Relaxed structures: Fm-3m VN(100) on P63/mmc Mg(0001)

15 cells of VN(100) on 15 of Mg(0001), with [01-2] along [11-20]; the film is strained by +2.8% and −1.1% in the plane and −0.2% along its normal. The learned potential PET-MAD placed the film on the substrate, for up to three pairs of terminations. DFT then relaxed up to 6 Å on each side of the interface, with the rest of the substrate held and the rest of the film rigid, and the same atoms of each slab alone.

The interface (75 Mg, 90 N and 90 V atoms), relaxed in r2SCAN+rVV10:
255
Lattice="-9.4253 0 0 4.7126 -13.6042 0 0 0 36" pbc="T T F"
Mg -3.142 -12.697 6.579
Mg 0 -12.697 6.579
Mg 3.142 -12.697 6.579
Mg -4.713 -9.976 6.579
Mg -1.571 -9.976 6.579
Mg 1.571 -9.976 6.579
Mg -6.283 -7.255 6.579
Mg -3.142 -7.255 6.579
Mg 0 -7.255 6.579
Mg -4.712 -4.534 6.579
Mg -1.571 -4.534 6.579
Mg 1.571 -4.534 6.579
Mg -6.283 -1.814 6.579
Mg -3.142 -1.814 6.579
Mg 0 -1.814 6.579
Mg -4.711 -11.791 9.195
Mg -1.57 -11.791 9.195
Mg 1.572 -11.791 9.195
Mg -6.282 -9.07 9.195
Mg -3.14 -9.07 9.195
Mg 0.001 -9.07 9.195
Mg -4.711 -6.35 9.195
Mg -1.57 -6.35 9.195
Mg 1.572 -6.35 9.195
Mg -6.282 -3.629 9.195
Mg -3.14 -3.629 9.195
Mg 0.001 -3.629 9.195
Mg -7.853 -0.908 9.195
Mg -4.711 -0.908 9.195
Mg -1.57 -0.908 9.195
Mg -3.142 -12.697 11.792
Mg 0 -12.697 11.792
Mg 3.142 -12.697 11.792
Mg -4.713 -9.976 11.792
Mg -1.571 -9.976 11.792
Mg 1.571 -9.976 11.792
Mg -6.284 -7.256 11.792
Mg -3.142 -7.256 11.792
Mg 0 -7.256 11.792
Mg -4.713 -4.535 11.792
Mg -1.571 -4.535 11.792
Mg 1.571 -4.535 11.792
Mg -6.284 -1.814 11.792
Mg -3.142 -1.814 11.792
Mg 0 -1.814 11.792
Mg -1.574 -11.87 14.317
Mg -4.676 -11.798 14.33
Mg 1.655 -11.702 14.277
Mg 0.097 -9.166 14.348
Mg -6.373 -3.563 14.342
Mg -6.101 -9.006 14.433
Mg 1.608 -6.388 14.386
Mg -8.024 -0.927 14.417
Mg -4.821 -0.814 14.356
Mg -2.983 -9.133 14.475
Mg -1.522 -6.408 14.481
Mg -4.649 -6.274 14.484
Mg -0.115 -3.652 14.483
Mg -3.244 -3.515 14.505
Mg -1.726 -0.819 14.454
Mg 4.237 -13.147 17.043
Mg 1.125 -12.592 16.984
Mg -4.487 -10.321 16.982
Mg 1.947 -9.81 17.007
Mg -0.553 -8.101 17.02
Mg -5.312 -4.431 17.016
Mg -7.832 -2.772 16.978
Mg -1.43 -10.832 17.064
Mg -3.477 -7.604 17.073
Mg -6.407 -7.104 17.088
Mg 0.533 -5.446 17.052
Mg -2.393 -4.958 17.054
Mg -1.347 -2.288 17.099
Mg -4.294 -1.762 17.094
Mg -6.826 -0.047 17.057
N 1.256 -12.196 19.148
N -4.455 -10.405 19.132
N 4.223 -13.127 19.179
N -1.509 -11.223 19.177
N 2.233 -9.508 19.171
N -0.692 -8.493 19.152
N -3.44 -7.63 19.199
N -6.283 -6.781 19.219
N 0.457 -5.797 19.168
N -2.447 -4.973 19.19
N -5.182 -4.071 19.167
N -8.096 -3.087 19.15
N -1.407 -2.198 19.23
N -4.279 -1.393 19.186
N -7.032 -0.34 19.2
V 3.043 -11.455 19.341
V -0.41 -13.176 19.39
V -3.377 -12.011 19.364
V 0.303 -10.176 19.386
V -2.654 -9.447 19.38
V -5.295 -8.651 19.394
V 1.204 -7.721 19.404
V -1.393 -6.623 19.387
V -4.479 -5.924 19.411
V -7.11 -4.8 19.388
V -0.612 -4.056 19.421
V -3.189 -3.186 19.417
V -6.181 -2.357 19.377
V -8.768 -1.268 19.395
V -2.383 -0.397 19.375
V 4.057 -13.072 21.212
V 1.418 -12.187 21.227
V -1.563 -11.248 21.22
V -4.192 -10.318 21.186
V 2.268 -9.513 21.244
V -0.417 -8.511 21.201
V -3.389 -7.694 21.245
V -6.063 -6.611 21.236
V 0.359 -5.885 21.209
V -2.255 -4.821 21.245
V -5.291 -4.189 21.238
V -7.974 -2.987 21.239
V -4.385 -1.237 21.19
N -0.54 -13.032 21.345
N -3.393 -12.206 21.316
N 3.264 -11.25 21.308
N 0.385 -10.396 21.328
N -2.358 -9.418 21.323
N -5.278 -8.557 21.343
N 1.421 -7.62 21.328
N -1.503 -6.745 21.348
N -4.171 -5.824 21.343
N -7.197 -4.923 21.333
N -3.411 -3.11 21.339
V -1.525 -2.295 21.28
N -6.119 -2.239 21.333
N 0.385 -1.267 21.333
V -7.115 -0.41 21.254
N -2.45 -0.449 21.318
N -0.408 -3.993 21.364
N 4.065 -13.075 23.327
N 1.422 -12.176 23.324
N -1.638 -11.258 23.327
N -4.292 -10.403 23.308
N 2.111 -9.457 23.332
N -0.581 -8.562 23.331
N -3.494 -7.717 23.331
N -6.19 -6.752 23.341
N 0.351 -5.888 23.325
N -2.375 -4.896 23.335
N -5.218 -4.08 23.34
N -7.982 -3.049 23.34
N -4.284 -1.236 23.32
N -7.01 -0.409 23.334
V -0.469 -12.832 23.421
V -3.486 -12.386 23.396
V 3.241 -11.091 23.413
V 0.233 -10.519 23.409
V -2.492 -9.402 23.396
V -5.453 -8.734 23.408
V 1.31 -7.584 23.384
V -1.695 -6.806 23.416
V -4.153 -5.892 23.415
V -7.231 -4.973 23.406
V -0.268 -4.064 23.426
V -3.308 -3.064 23.375
V -5.936 -2.223 23.417
N -1.397 -2.246 23.354
V -8.898 -1.113 23.396
V -2.463 -0.514 23.384
N -0.52 -13.089 25.371
V 4.192 -13.089 25.371
N -3.348 -12.182 25.371
V 1.365 -12.182 25.371
V -1.463 -11.275 25.371
N 3.25 -11.275 25.371
V -4.29 -10.368 25.371
N 0.422 -10.368 25.371
N -2.405 -9.461 25.371
V 2.307 -9.461 25.371
N -5.233 -8.554 25.371
V -0.52 -8.554 25.371
V -3.348 -7.647 25.371
N 1.365 -7.647 25.371
V -6.175 -6.74 25.371
N -1.463 -6.74 25.371
N -4.29 -5.833 25.371
V 0.422 -5.833 25.371
N -7.118 -4.926 25.371
V -2.405 -4.926 25.371
V -5.233 -4.019 25.371
N -0.52 -4.019 25.371
V -8.06 -3.112 25.371
N -3.348 -3.112 25.371
N -6.175 -2.205 25.371
V -1.463 -2.205 25.371
V -4.29 -1.298 25.371
N 0.422 -1.298 25.371
V -7.118 -0.392 25.371
N -2.405 -0.392 25.371
N 4.207 -13.085 27.398
N 1.379 -12.178 27.398
N -1.448 -11.271 27.398
N -4.276 -10.364 27.398
N 2.322 -9.457 27.398
N -0.505 -8.55 27.398
N -3.333 -7.643 27.398
N -6.161 -6.736 27.398
N 0.437 -5.83 27.398
N -2.391 -4.923 27.398
N -5.218 -4.016 27.398
N -8.046 -3.109 27.398
N -1.448 -2.202 27.398
N -4.276 -1.295 27.398
N -7.103 -0.388 27.398
V -0.507 -13.084 27.494
V -3.335 -12.178 27.494
V 3.263 -11.271 27.494
V 0.435 -10.364 27.494
V -2.392 -9.457 27.494
V -5.22 -8.55 27.494
V 1.378 -7.643 27.494
V -1.45 -6.736 27.494
V -4.277 -5.829 27.494
V -7.105 -4.922 27.494
V -0.507 -4.015 27.494
V -3.335 -3.108 27.494
V -6.162 -2.201 27.494
V 0.435 -1.294 27.494
V -2.392 -0.387 27.494
V 4.19 -13.089 29.297
V 1.362 -12.182 29.297
V -1.465 -11.275 29.297
V -4.293 -10.368 29.297
V 2.305 -9.461 29.297
V -0.523 -8.555 29.297
V -3.35 -7.648 29.297
V -6.178 -6.741 29.297
V 0.42 -5.834 29.297
V -2.408 -4.927 29.297
V -5.236 -4.02 29.297
V -8.063 -3.113 29.297
V -1.465 -2.206 29.297
V -4.293 -1.299 29.297
V -7.121 -0.392 29.297
N -0.515 -13.087 29.533
N -3.342 -12.18 29.533
N 3.256 -11.273 29.533
N 0.428 -10.366 29.533
N -2.4 -9.459 29.533
N -5.227 -8.552 29.533
N 1.371 -7.645 29.533
N -1.457 -6.738 29.533
N -4.285 -5.831 29.533
N -7.112 -4.924 29.533
N -0.515 -4.018 29.533
N -3.342 -3.11 29.533
N -6.17 -2.204 29.533
N 0.428 -1.297 29.533
N -2.4 -0.39 29.533

The strained slab of Fm-3m VN(100) alone (90 N and 90 V atoms), relaxed in r2SCAN+rVV10:
180
Lattice="-9.4253 0 0 4.7126 -13.6042 0 0 0 24" pbc="T T F"
N 3.998 -13.075 6.843
N 1.085 -12.222 6.755
N -1.745 -11.292 6.801
N -4.574 -10.366 6.778
N -0.756 -8.609 6.846
N -3.535 -7.653 6.795
N 0.255 -5.9 6.839
N -2.527 -4.947 6.781
N -5.331 -4.022 6.829
N -8.215 -3.2 6.779
N -7.302 -0.427 6.848
N 2.049 -9.454 6.904
N -6.273 -6.734 6.925
N -1.571 -2.193 6.879
N -4.459 -1.332 6.914
V -0.798 -13.135 7.072
V -3.65 -12.087 7.058
V 2.845 -11.288 7.081
V 0.124 -10.482 7.082
V -2.733 -9.514 7.086
V -5.302 -8.542 7.081
V 0.999 -7.724 7.1
V -1.726 -6.765 7.078
V -4.429 -5.795 7.093
V -7.154 -4.9 7.106
V -0.652 -4.127 7.07
V -3.323 -3.155 7.111
V -6.382 -2.329 7.075
V 0.401 -1.403 7.085
V -2.543 -0.281 7.068
V 3.887 -13.074 8.904
V 1.361 -12.152 8.856
V -1.647 -11.323 8.896
V -4.29 -10.311 8.852
V -0.546 -8.424 8.895
V -3.52 -7.782 8.901
V 0.185 -6.027 8.864
V -2.494 -4.772 8.9
V -5.507 -4.21 8.906
V -8.233 -3.026 8.907
V -1.696 -2.316 8.943
V -4.631 -1.274 8.878
V -7.21 -0.409 8.94
N -0.65 -13.055 9.002
N -3.535 -12.22 8.959
N 3.182 -11.236 8.996
N 0.256 -10.386 8.978
N -2.437 -9.466 8.991
V 2.179 -9.519 8.966
N -5.4 -8.553 8.995
N 1.334 -7.656 8.999
N -1.712 -6.729 8.993
V -6.22 -6.58 8.992
N -4.323 -5.855 8.987
N -7.41 -4.945 8.998
N -0.599 -4.06 8.984
N -3.615 -3.094 9.003
N -6.352 -2.29 8.994
N 0.227 -1.268 8.989
N -2.622 -0.454 8.97
N 3.912 -13.092 10.99
N 1.283 -12.186 10.967
N -1.774 -11.269 10.985
N -4.421 -10.42 10.966
N 1.977 -9.453 11.01
N -0.712 -8.565 10.997
N -3.628 -7.718 10.976
N -6.327 -6.772 11.022
N 0.2 -5.879 10.975
V -7.362 -4.995 11.049
N -2.527 -4.902 10.994
N -5.37 -4.084 10.996
N -8.148 -3.068 10.998
V -3.46 -3.047 11.044
N -1.549 -2.26 11.003
N -4.458 -1.246 10.989
N -7.163 -0.411 10.999
V -0.602 -12.844 11.103
V -3.64 -12.39 11.072
V 3.099 -11.108 11.073
V 0.099 -10.543 11.071
V -2.628 -9.409 11.062
V -5.565 -8.775 11.076
V 1.164 -7.561 11.07
V -1.828 -6.827 11.083
V -4.288 -5.893 11.06
V -0.431 -4.072 11.095
V -6.114 -2.242 11.085
V 0.374 -1.122 11.071
V -2.626 -0.539 11.054
N -0.675 -13.101 13.033
V 4.037 -13.101 13.033
N -3.503 -12.194 13.033
V 1.21 -12.194 13.033
V -1.618 -11.287 13.033
N 3.095 -11.287 13.033
V -4.446 -10.38 13.033
N 0.267 -10.38 13.033
N -2.561 -9.473 13.033
V 2.152 -9.473 13.033
N -5.388 -8.566 13.033
V -0.676 -8.566 13.033
V -3.503 -7.659 13.033
N 1.209 -7.659 13.033
V -6.331 -6.752 13.033
N -1.618 -6.752 13.033
N -4.446 -5.845 13.033
V 0.267 -5.845 13.033
N -7.273 -4.938 13.033
V -2.561 -4.938 13.033
V -5.388 -4.031 13.033
N -0.676 -4.031 13.033
V -8.216 -3.124 13.033
N -3.503 -3.124 13.033
N -6.331 -2.217 13.033
V -1.618 -2.217 13.033
V -4.446 -1.31 13.033
N 0.267 -1.31 13.033
V -7.273 -0.403 13.033
N -2.561 -0.403 13.033
N 4.052 -13.097 15.06
N 1.224 -12.19 15.06
N -1.603 -11.283 15.06
N -4.431 -10.376 15.06
N 2.167 -9.469 15.06
N -0.661 -8.562 15.06
N -3.488 -7.655 15.06
N -6.316 -6.748 15.06
N 0.282 -5.841 15.06
N -2.546 -4.934 15.06
N -5.373 -4.027 15.06
N -8.201 -3.12 15.06
N -1.603 -2.213 15.06
N -4.431 -1.306 15.06
N -7.258 -0.399 15.06
V -0.662 -13.096 15.156
V -3.49 -12.189 15.156
V 3.108 -11.282 15.156
V 0.28 -10.375 15.156
V -2.548 -9.468 15.156
V -5.375 -8.561 15.156
V 1.223 -7.654 15.156
V -1.605 -6.747 15.156
V -4.433 -5.84 15.156
V -7.26 -4.933 15.156
V -0.662 -4.027 15.156
V -3.49 -3.12 15.156
V -6.318 -2.213 15.156
V 0.28 -1.306 15.156
V -2.547 -0.399 15.156
V 4.034 -13.101 16.959
V 1.207 -12.194 16.959
V -1.621 -11.287 16.959
V -4.448 -10.38 16.959
V 2.149 -9.473 16.959
V -0.678 -8.566 16.959
V -3.506 -7.659 16.959
V -6.333 -6.752 16.959
V 0.264 -5.845 16.959
V -2.563 -4.938 16.959
V -5.391 -4.031 16.959
V -8.218 -3.124 16.959
V -1.621 -2.217 16.959
V -4.448 -1.311 16.959
V -7.276 -0.404 16.959
N -0.67 -13.098 17.195
N -3.498 -12.192 17.195
N 3.1 -11.285 17.195
N 0.273 -10.378 17.195
N -2.555 -9.471 17.195
N -5.383 -8.564 17.195
N 1.215 -7.657 17.195
N -1.612 -6.75 17.195
N -4.44 -5.843 17.195
N -7.268 -4.936 17.195
N -0.67 -4.029 17.195
N -3.498 -3.122 17.195
N -6.325 -2.215 17.195
N 0.273 -1.308 17.195
N -2.555 -0.401 17.195
